Relaxed structures from a DFT study of As on Rh's site at the intrinsic stacking fault on (111) in Rh (Fm-3m)

They can include metastable forms and reference structures, such as a clean host or a free molecule. Learned potentials proposed many of the starting structures, and made any amorphous part.

A guest at one site (AsRh131), relaxed in r2SCAN:
132
Lattice="8.0634 -4.6554 0 0 9.3109 0 0 0 24.1441" pbc="T T T"
Rh 4.032 -2.327 -0.001
Rh 0 0 -0.002
Rh 2.688 0 -0.002
Rh 5.375 0 -0.001
Rh 1.344 2.328 -0.002
Rh 6.719 2.328 -0.001
Rh 0.001 4.655 -0.001
Rh 2.687 4.655 -0.001
Rh 5.376 4.655 -0.001
Rh 5.375 -3.103 2.19
Rh 1.344 -0.776 2.192
Rh 4.034 -0.777 2.194
Rh 6.719 -0.776 2.19
Rh 0 1.552 2.192
Rh 2.688 1.552 2.192
Rh 5.376 1.553 2.19
Rh 1.344 3.882 2.194
Rh 4.033 3.879 2.19
Rh 6.717 3.878 2.194
Rh 0.001 6.207 2.19
Rh 2.687 6.207 2.19
Rh 6.72 -3.881 4.383
Rh 2.689 -1.551 4.383
Rh 5.38 -1.554 4.389
Rh 1.344 0.776 4.391
Rh 4.031 0.775 4.383
Rh 6.72 0.776 4.384
Rh 0.001 3.104 4.383
Rh 2.687 3.104 4.383
Rh 5.372 3.101 4.389
Rh 1.344 5.436 4.389
Rh 4.032 5.431 4.384
Rh -0.001 7.76 4.383
Rh 6.714 -2.325 6.573
Rh 0.001 0 6.583
Rh 2.687 0 6.583
Rh 5.374 0.002 6.582
Rh 8.062 -0.002 6.582
Rh 1.344 2.327 6.583
Rh 4.037 2.331 6.573
Rh 6.722 2.328 6.582
Rh 2.689 4.653 6.582
Rh 5.377 4.658 6.582
Rh 1.344 6.977 6.573
Rh 4.029 6.983 6.582
Rh 5.375 -3.1 8.774
Rh 1.344 -0.775 8.777
Rh 4.034 -0.777 8.77
Rh 6.716 -0.777 8.774
Rh 0.001 1.551 8.777
Rh 2.687 1.551 8.777
Rh 5.376 1.555 8.774
Rh 1.344 3.882 8.77
Rh 4.035 3.879 8.774
Rh 6.717 3.878 8.77
Rh 0.003 6.205 8.774
Rh 2.685 6.205 8.774
Rh 5.381 -1.555 10.968
Rh 2.697 -1.549 10.964
As 1.344 0.776 10.987
Rh 4.034 0.767 10.964
Rh 6.72 0.776 10.967
Rh 0.007 3.11 10.964
Rh 2.681 3.11 10.964
Rh 5.37 3.101 10.968
Rh 8.054 3.106 10.964
Rh 1.344 5.437 10.968
Rh 4.032 5.431 10.967
Rh 6.717 5.422 10.964
Rh 5.377 -3.102 13.179
Rh 8.058 -3.1 13.164
Rh 4.037 -0.779 13.183
Rh 6.719 -0.778 13.179
Rh 2.694 1.555 13.164
Rh 5.374 1.553 13.179
Rh 1.344 3.886 13.183
Rh 4.032 3.878 13.179
Rh 6.714 3.876 13.183
Rh 0.002 6.208 13.179
Rh 2.686 6.208 13.179
Rh 1.344 8.528 13.164
Rh 5.378 -1.553 15.372
Rh 2.689 -1.549 15.368
Rh 1.344 0.776 15.363
Rh 4.03 0.774 15.368
Rh 6.72 0.776 15.368
Rh 0.003 3.103 15.368
Rh 2.685 3.103 15.368
Rh 5.373 3.102 15.372
Rh 8.062 3.106 15.368
Rh 1.344 5.434 15.372
Rh 4.032 5.431 15.368
Rh 6.721 5.429 15.368
Rh 4.03 -2.327 17.558
Rh 6.718 -2.327 17.559
Rh 0.001 0.001 17.557
Rh 2.687 0.001 17.557
Rh 5.374 0.001 17.558
Rh 1.344 2.327 17.557
Rh 4.033 2.328 17.559
Rh 6.721 2.329 17.558
Rh 0 4.654 17.558
Rh 2.688 4.654 17.558
Rh 5.377 4.656 17.558
Rh 1.344 6.982 17.559
Rh 5.375 -3.104 19.755
Rh 1.344 -0.776 19.755
Rh 4.032 -0.776 19.755
Rh 6.719 -0.775 19.755
Rh 0 1.552 19.755
Rh 2.688 1.552 19.755
Rh 5.376 1.552 19.755
Rh 1.344 3.88 19.755
Rh 4.032 3.88 19.755
Rh 6.719 3.879 19.755
Rh 0 6.207 19.755
Rh 2.688 6.207 19.755
Rh 6.719 -3.879 21.948
Rh 2.688 -1.552 21.948
Rh 5.374 -1.551 21.949
Rh 4.032 0.776 21.948
Rh 6.72 0.776 21.949
Rh 0 3.104 21.948
Rh 2.688 3.104 21.948
Rh 5.377 3.104 21.949
Rh 1.344 5.43 21.949
Rh 4.032 5.431 21.949
Rh 0 7.759 21.948
Rh 1.344 0.776 21.95
Rh 6.72 -2.328 24.141
Rh 4.032 2.328 24.141
Rh 1.344 6.983 24.141

A guest at one site (AsRh131), relaxed in r2SCAN:
132
Lattice="8.0634 -4.6554 0 0 9.3109 0 0 0 24.1441" pbc="T T T"
Rh 5.377 -0.001 0
Rh 2.688 4.657 0
Rh 8.062 4.654 0
Rh 5.376 -3.104 2.191
Rh 1.343 -0.776 2.188
Rh 4.033 -0.776 2.188
Rh 6.723 -0.778 2.196
Rh -0.001 1.551 2.188
Rh 2.688 1.552 2.192
Rh 5.376 1.551 2.188
Rh 1.344 3.881 2.188
Rh 4.031 3.881 2.188
Rh 6.716 3.877 2.196
Rh 0 6.207 2.191
Rh 2.688 6.211 2.196
Rh 6.722 -3.876 4.386
Rh 5.372 -1.551 4.386
Rh 8.06 -1.55 4.377
Rh 1.346 0.777 4.382
Rh 4.03 0.777 4.382
Rh 6.717 0.779 4.386
Rh 2.688 3.102 4.382
Rh 5.379 3.106 4.377
Rh 1.342 5.427 4.386
Rh 4.033 5.427 4.386
Rh 0.004 7.76 4.386
Rh 2.688 7.755 4.377
Rh 6.716 -2.324 6.584
Rh 2.688 -0.003 6.578
Rh 5.378 -0.001 6.581
Rh 8.058 0.001 6.584
Rh 1.341 2.329 6.578
Rh 4.035 2.329 6.578
Rh 6.723 2.332 6.584
Rh 2.688 4.658 6.581
Rh 5.381 4.656 6.584
Rh 8.062 4.654 6.581
Rh 1.346 6.978 6.584
Rh 4.03 6.978 6.584
Rh 5.376 -3.104 8.777
Rh 1.345 -0.775 8.774
Rh 4.031 -0.775 8.774
Rh 6.722 -0.777 8.778
Rh 0.002 1.552 8.774
As 2.688 1.552 8.779
Rh 5.374 1.552 8.774
Rh 1.345 3.878 8.774
Rh 4.031 3.878 8.774
Rh 6.717 3.878 8.778
Rh 0 6.207 8.777
Rh 2.688 6.21 8.778
Rh 8.061 -1.55 10.972
Rh 5.378 -1.55 10.967
Rh 1.345 0.777 10.961
Rh 4.031 0.777 10.961
Rh 6.719 0.773 10.967
Rh 2.688 3.102 10.961
Rh 5.378 3.105 10.972
Rh 8.061 3.106 10.967
Rh 1.347 5.432 10.967
Rh 4.029 5.432 10.967
Rh 6.72 5.429 10.967
Rh 2.688 7.756 10.972
Rh 5.376 -3.104 13.178
Rh 1.344 -0.775 13.179
Rh 4.031 -0.775 13.179
Rh 6.718 -0.775 13.182
Rh 0.001 1.552 13.179
Rh 2.688 1.552 13.174
Rh 5.375 1.552 13.179
Rh 1.344 3.879 13.179
Rh 4.031 3.879 13.179
Rh 6.721 3.88 13.182
Rh 0 6.207 13.178
Rh 2.688 6.206 13.182
Rh 6.72 -3.878 15.366
Rh 2.688 -1.552 15.371
Rh 5.374 -1.552 15.366
Rh 1.344 0.776 15.367
Rh 4.032 0.776 15.367
Rh 6.719 0.777 15.366
Rh -0.001 3.104 15.371
Rh 2.688 3.104 15.367
Rh 5.376 3.104 15.371
Rh 1.343 5.43 15.366
Rh 4.033 5.43 15.366
Rh 0.002 7.759 15.366
Rh 4.032 -2.327 17.558
Rh 6.72 -2.328 17.558
Rh 0.001 0 17.557
Rh 2.688 0.001 17.558
Rh 5.375 0 17.557
Rh 1.344 2.327 17.558
Rh 4.031 2.327 17.558
Rh 6.719 2.327 17.558
Rh 0.001 4.655 17.558
Rh 2.688 4.655 17.557
Rh 5.375 4.655 17.558
Rh 1.344 6.984 17.558
Rh 5.376 -3.104 19.754
Rh 1.344 -0.777 19.754
Rh 4.032 -0.777 19.754
Rh 6.719 -0.775 19.755
Rh -0.001 1.552 19.754
Rh 2.688 1.552 19.755
Rh 5.376 1.552 19.754
Rh 1.343 3.88 19.754
Rh 4.032 3.88 19.754
Rh 6.72 3.88 19.755
Rh 0 6.207 19.754
Rh 2.688 6.206 19.755
Rh 6.72 -3.88 21.949
Rh 2.688 -1.552 21.949
Rh 5.375 -1.551 21.949
Rh 1.344 0.776 21.947
Rh 4.031 0.776 21.947
Rh 6.719 0.776 21.949
Rh 0 3.104 21.949
Rh 2.688 3.103 21.947
Rh 5.375 3.104 21.949
Rh 1.344 5.431 21.949
Rh 4.031 5.431 21.949
Rh 0 7.76 21.949
Rh 4.031 -2.328 24.141
Rh 6.72 -2.327 24.141
Rh 2.688 0 24.142
Rh 1.344 2.328 24.142
Rh 4.032 2.328 24.142
Rh 6.72 2.328 24.141
Rh 0 4.655 24.141
Rh 5.376 4.655 24.141
Rh 1.344 6.983 24.141

A guest at one site (AsRh131), relaxed in r2SCAN:
132
Lattice="8.0634 -4.6554 0 0 9.3109 0 0 0 24.1441" pbc="T T T"
Rh 4.036 -2.33 0.002
Rh 0 0 -0.002
Rh 4.028 2.326 0.002
Rh 0 4.66 0.002
Rh 5.373 -3.102 2.185
Rh 1.343 -0.775 2.186
Rh 4.029 -0.772 2.192
Rh 6.717 -0.78 2.192
Rh 0 1.55 2.186
Rh 2.691 1.554 2.185
Rh 5.38 1.552 2.192
Rh 1.346 3.876 2.192
Rh 4.034 3.883 2.192
Rh 6.721 3.88 2.186
Rh 0 6.204 2.185
Rh 2.683 6.207 2.192
Rh 6.719 -3.879 4.379
Rh 2.689 -1.553 4.384
Rh 5.37 -1.552 4.386
Rh 1.345 0.776 4.379
Rh 4.035 0.781 4.386
Rh 6.722 0.771 4.386
Rh 0 3.106 4.384
Rh 2.693 3.104 4.386
Rh 5.374 3.103 4.384
Rh 1.341 5.427 4.386
Rh 4.029 5.436 4.386
Rh 0 7.758 4.379
Rh 4.031 -2.327 6.584
Rh 6.72 -2.328 6.583
As 0 0 6.583
Rh 2.687 0 6.583
Rh 5.376 0 6.584
Rh 1.344 2.327 6.583
Rh 4.032 2.328 6.584
Rh 6.72 2.328 6.583
Rh 0 4.655 6.584
Rh 2.688 4.655 6.584
Rh 5.376 4.656 6.583
Rh 1.343 6.984 6.583
Rh 5.373 -3.102 8.778
Rh 1.342 -0.775 8.78
Rh 4.034 -0.781 8.776
Rh 6.723 -0.771 8.776
Rh 0 1.549 8.78
Rh 2.69 1.553 8.778
Rh 5.37 1.552 8.776
Rh 1.341 3.884 8.776
Rh 4.029 3.875 8.776
Rh 6.722 3.881 8.78
Rh 0 6.205 8.778
Rh 2.693 6.208 8.776
Rh 6.721 -3.88 10.972
Rh 2.689 -1.552 10.974
Rh 5.378 -1.552 10.966
Rh 1.343 0.775 10.972
Rh 4.03 0.774 10.966
Rh 6.718 0.778 10.966
Rh 0 3.104 10.974
Rh 2.685 3.103 10.966
Rh 5.375 3.103 10.974
Rh 1.345 5.434 10.966
Rh 4.033 5.429 10.966
Rh 0 7.76 10.972
Rh 5.373 -3.102 13.18
Rh 1.345 -0.777 13.179
Rh 4.03 -0.777 13.176
Rh 6.721 -0.777 13.176
Rh 0 1.553 13.179
Rh 2.69 1.553 13.18
Rh 5.376 1.554 13.176
Rh 1.342 3.879 13.176
Rh 4.033 3.879 13.176
Rh 6.718 3.879 13.179
Rh 0 6.205 13.18
Rh 2.688 6.209 13.176
Rh 6.719 -3.879 15.366
Rh 2.689 -1.552 15.367
Rh 5.376 -1.551 15.366
Rh 1.344 0.776 15.366
Rh 4.032 0.775 15.366
Rh 6.719 0.776 15.366
Rh 0 3.105 15.367
Rh 2.687 3.104 15.366
Rh 5.375 3.103 15.367
Rh 1.345 5.432 15.366
Rh 4.032 5.431 15.366
Rh 0 7.759 15.366
Rh 4.032 -2.328 17.558
Rh 6.72 -2.328 17.557
Rh 0 0 17.557
Rh 2.687 0 17.557
Rh 5.376 0 17.557
Rh 1.344 2.327 17.557
Rh 4.032 2.328 17.558
Rh 6.72 2.328 17.557
Rh 0 4.655 17.558
Rh 2.688 4.655 17.557
Rh 5.376 4.656 17.557
Rh 1.343 6.983 17.557
Rh 5.375 -3.103 19.754
Rh 1.344 -0.776 19.753
Rh 4.032 -0.776 19.754
Rh 6.72 -0.776 19.754
Rh 0 1.552 19.753
Rh 2.688 1.552 19.754
Rh 5.375 1.552 19.754
Rh 1.344 3.88 19.754
Rh 4.032 3.879 19.754
Rh 6.719 3.879 19.753
Rh 0 6.207 19.754
Rh 2.688 6.207 19.754
Rh 6.72 -3.88 21.947
Rh 2.688 -1.552 21.95
Rh 5.375 -1.552 21.947
Rh 1.343 0.776 21.947
Rh 4.032 0.777 21.947
Rh 6.72 0.775 21.947
Rh 0 3.104 21.95
Rh 2.689 3.104 21.947
Rh 5.375 3.103 21.95
Rh 1.343 5.431 21.947
Rh 4.031 5.432 21.947
Rh 0 7.76 21.947
Rh 6.72 -2.327 24.138
Rh 2.688 -0.001 24.138
Rh 5.376 0 24.14
Rh 1.344 2.329 24.138
Rh 6.719 2.328 24.138
Rh 2.688 4.655 24.14
Rh 5.375 4.655 24.138
Rh 1.345 6.983 24.138

A guest at one site (AsRh131), relaxed in r2SCAN:
132
Lattice="8.0634 -4.6554 0 0 9.3109 0 0 0 24.1441" pbc="T T T"
Rh 6.717 -2.323 -0.002
Rh 8.058 0 -0.002
Rh 6.722 2.332 -0.002
Rh 5.381 4.655 -0.002
Rh 1.347 6.979 -0.002
Rh 4.029 6.979 -0.002
Rh 5.376 -3.104 2.192
Rh 1.345 -0.774 2.192
Rh 4.031 -0.774 2.192
Rh 6.72 -0.776 2.192
Rh 0.002 1.552 2.192
As 2.688 1.552 2.192
Rh 5.374 1.552 2.192
Rh 1.345 3.878 2.192
Rh 4.031 3.878 2.192
Rh 6.719 3.879 2.192
Rh 0 6.207 2.192
Rh 2.688 6.207 2.192
Rh 5.381 -1.552 4.387
Rh 8.062 -1.551 4.389
Rh 1.343 0.776 4.394
Rh 4.032 0.776 4.394
Rh 6.723 0.771 4.387
Rh 2.688 3.104 4.394
Rh 5.377 3.104 4.389
Rh 8.058 3.103 4.387
Rh 1.347 5.436 4.387
Rh 4.029 5.436 4.387
Rh 6.716 5.426 4.387
Rh 2.688 7.757 4.389
Rh 4.034 -2.323 6.584
Rh 6.723 -2.332 6.584
Rh 2.688 0.002 6.589
Rh 5.379 -0.002 6.593
Rh 1.345 2.327 6.589
Rh 4.03 2.327 6.589
Rh 6.717 2.324 6.584
Rh 0.005 4.655 6.584
Rh 2.688 4.66 6.593
Rh 5.37 4.655 6.584
Rh 8.06 4.653 6.593
Rh 1.342 6.988 6.584
Rh 5.376 -3.104 8.778
Rh 8.063 -3.102 8.78
Rh 4.031 -0.777 8.78
Rh 6.717 -0.774 8.773
Rh 2.688 1.552 8.775
Rh 5.377 1.553 8.78
Rh 1.342 3.88 8.78
Rh 4.033 3.88 8.78
Rh 6.722 3.881 8.773
Rh 0 6.207 8.778
Rh 2.688 6.204 8.773
Rh 1.345 8.534 8.78
Rh 6.72 -3.879 10.968
Rh 2.688 -1.552 10.964
Rh 5.375 -1.552 10.968
Rh 1.344 0.776 10.966
Rh 4.032 0.776 10.966
Rh 6.719 0.776 10.968
Rh 0 3.104 10.964
Rh 2.688 3.104 10.966
Rh 5.376 3.104 10.964
Rh 1.344 5.431 10.968
Rh 4.032 5.431 10.968
Rh 0 7.759 10.968
Rh 5.376 -3.104 13.175
Rh 1.344 -0.776 13.176
Rh 4.032 -0.776 13.176
Rh 6.719 -0.776 13.177
Rh 0 1.552 13.176
Rh 2.688 1.552 13.173
Rh 5.376 1.552 13.176
Rh 1.344 3.88 13.176
Rh 4.031 3.88 13.176
Rh 6.72 3.88 13.177
Rh 0 6.207 13.175
Rh 2.688 6.207 13.177
Rh 6.719 -3.88 15.366
Rh 2.688 -1.552 15.365
Rh 5.376 -1.552 15.366
Rh 1.344 0.776 15.363
Rh 4.032 0.776 15.363
Rh 6.72 0.776 15.366
Rh 0 3.104 15.365
Rh 2.688 3.104 15.363
Rh 5.376 3.104 15.365
Rh 1.344 5.432 15.366
Rh 4.032 5.432 15.366
Rh 0 7.759 15.366
Rh 4.031 -2.328 17.555
Rh 6.719 -2.327 17.555
Rh 0 0 17.558
Rh 2.688 0 17.555
Rh 5.376 0 17.558
Rh 1.344 2.328 17.555
Rh 4.032 2.328 17.555
Rh 6.72 2.328 17.555
Rh 0 4.655 17.555
Rh 2.688 4.655 17.558
Rh 5.376 4.655 17.555
Rh 1.344 6.983 17.555
Rh 1.343 -0.776 19.75
Rh 4.033 -0.776 19.75
Rh -0.001 1.551 19.75
Rh 5.376 1.551 19.75
Rh 1.344 3.88 19.75
Rh 4.032 3.88 19.75
Rh 5.376 -3.104 19.752
Rh 6.723 -0.778 19.757
Rh 2.688 1.552 19.754
Rh 6.716 3.878 19.757
Rh 0 6.207 19.752
Rh 2.688 6.211 19.757
Rh 6.722 -3.876 21.948
Rh 5.371 -1.551 21.948
Rh 8.059 -1.549 21.939
Rh 1.346 0.777 21.943
Rh 4.03 0.777 21.943
Rh 6.717 0.78 21.948
Rh 2.688 3.101 21.943
Rh 5.38 3.106 21.939
Rh 1.342 5.427 21.948
Rh 4.033 5.427 21.948
Rh 0.005 7.76 21.948
Rh 2.688 7.754 21.939
Rh 2.688 0 24.136
Rh 5.377 -0.001 24.14
Rh 1.344 2.328 24.136
Rh 4.032 2.328 24.136
Rh 2.688 4.657 24.14
Rh 8.062 4.655 24.14

A guest at one site (AsRh131), relaxed in r2SCAN:
132
Lattice="8.0634 -4.6554 0 0 9.3109 0 0 0 24.1441" pbc="T T T"
Rh 4.032 -2.328 -0.002
Rh 6.72 -2.328 -0.002
As 0 0 -0.002
Rh 2.687 0 -0.002
Rh 5.376 0 -0.002
Rh 1.344 2.327 -0.002
Rh 4.032 2.328 -0.002
Rh 6.72 2.328 -0.002
Rh 0 4.655 -0.002
Rh 2.688 4.655 -0.002
Rh 5.376 4.655 -0.002
Rh 1.344 6.984 -0.002
Rh 5.374 -3.103 2.195
Rh 1.344 -0.776 2.2
Rh 4.034 -0.781 2.193
Rh 6.723 -0.772 2.193
Rh 0 1.551 2.2
Rh 2.689 1.553 2.195
Rh 5.37 1.552 2.193
Rh 1.341 3.884 2.193
Rh 4.029 3.875 2.193
Rh 6.72 3.88 2.2
Rh 0 6.206 2.195
Rh 2.693 6.208 2.193
Rh 6.721 -3.88 4.392
Rh 2.693 -1.555 4.395
Rh 5.38 -1.552 4.387
Rh 1.342 0.775 4.392
Rh 4.029 0.772 4.387
Rh 6.718 0.78 4.387
Rh 0 3.109 4.395
Rh 2.683 3.103 4.387
Rh 5.371 3.101 4.395
Rh 1.346 5.436 4.387
Rh 4.035 5.427 4.387
Rh 0 7.761 4.392
Rh 4.028 -2.326 6.58
Rh 6.719 -2.328 6.588
Rh 0 0 6.584
Rh 2.688 0 6.588
Rh 5.376 0 6.586
Rh 1.344 2.328 6.588
Rh 4.035 2.33 6.58
Rh 6.72 2.327 6.588
Rh 0 4.651 6.58
Rh 2.688 4.655 6.586
Rh 5.375 4.656 6.588
Rh 1.344 6.983 6.588
Rh 5.373 -3.102 8.774
Rh 1.343 -0.776 8.777
Rh 4.032 -0.776 8.778
Rh 6.72 -0.775 8.778
Rh 0 1.551 8.777
Rh 2.69 1.553 8.774
Rh 5.375 1.552 8.778
Rh 1.344 3.88 8.778
Rh 4.031 3.879 8.778
Rh 6.72 3.88 8.777
Rh 0 6.204 8.774
Rh 2.688 6.207 8.778
Rh 6.72 -3.88 10.966
Rh 2.687 -1.552 10.966
Rh 5.375 -1.553 10.965
Rh 1.344 0.776 10.966
Rh 4.031 0.777 10.965
Rh 6.72 0.776 10.965
Rh 0 3.103 10.966
Rh 2.688 3.103 10.965
Rh 5.376 3.104 10.966
Rh 1.343 5.432 10.965
Rh 4.032 5.432 10.965
Rh 0 7.759 10.966
Rh 5.376 -3.104 13.175
Rh 1.344 -0.776 13.175
Rh 4.031 -0.777 13.176
Rh 6.72 -0.776 13.176
Rh 0 1.551 13.175
Rh 2.687 1.552 13.175
Rh 5.375 1.553 13.176
Rh 1.343 3.879 13.176
Rh 4.032 3.879 13.176
Rh 6.72 3.88 13.175
Rh 0 6.208 13.175
Rh 2.688 6.208 13.176
Rh 6.72 -3.88 15.364
Rh 2.69 -1.553 15.367
Rh 5.375 -1.552 15.363
Rh 1.343 0.776 15.364
Rh 4.032 0.776 15.363
Rh 6.72 0.775 15.363
Rh 0 3.106 15.367
Rh 2.688 3.104 15.363
Rh 5.373 3.102 15.367
Rh 1.344 5.431 15.363
Rh 4.031 5.432 15.363
Rh 0 7.76 15.364
Rh 4.035 -2.33 17.561
Rh 6.72 -2.327 17.552
Rh 0 0 17.557
Rh 2.688 0 17.552
Rh 5.376 0 17.555
Rh 1.344 2.328 17.552
Rh 4.028 2.326 17.561
Rh 6.719 2.328 17.552
Rh 0 4.659 17.561
Rh 2.688 4.655 17.555
Rh 5.375 4.655 17.552
Rh 1.344 6.983 17.552
Rh 5.371 -3.101 19.745
Rh 1.342 -0.775 19.748
Rh 0 1.55 19.748
Rh 2.693 1.555 19.745
Rh 6.721 3.88 19.748
Rh 0 6.201 19.745
Rh 4.029 -0.772 19.754
Rh 6.718 -0.78 19.754
Rh 5.38 1.552 19.754
Rh 1.346 3.875 19.754
Rh 4.035 3.883 19.754
Rh 2.683 6.208 19.754
Rh 6.72 -3.88 21.941
Rh 2.689 -1.553 21.946
Rh 5.37 -1.552 21.948
Rh 1.344 0.776 21.941
Rh 4.034 0.781 21.948
Rh 6.723 0.772 21.948
Rh 0 3.105 21.946
Rh 2.693 3.103 21.948
Rh 5.374 3.103 21.946
Rh 1.341 5.427 21.948
Rh 4.029 5.436 21.948
Rh 0 7.759 21.941
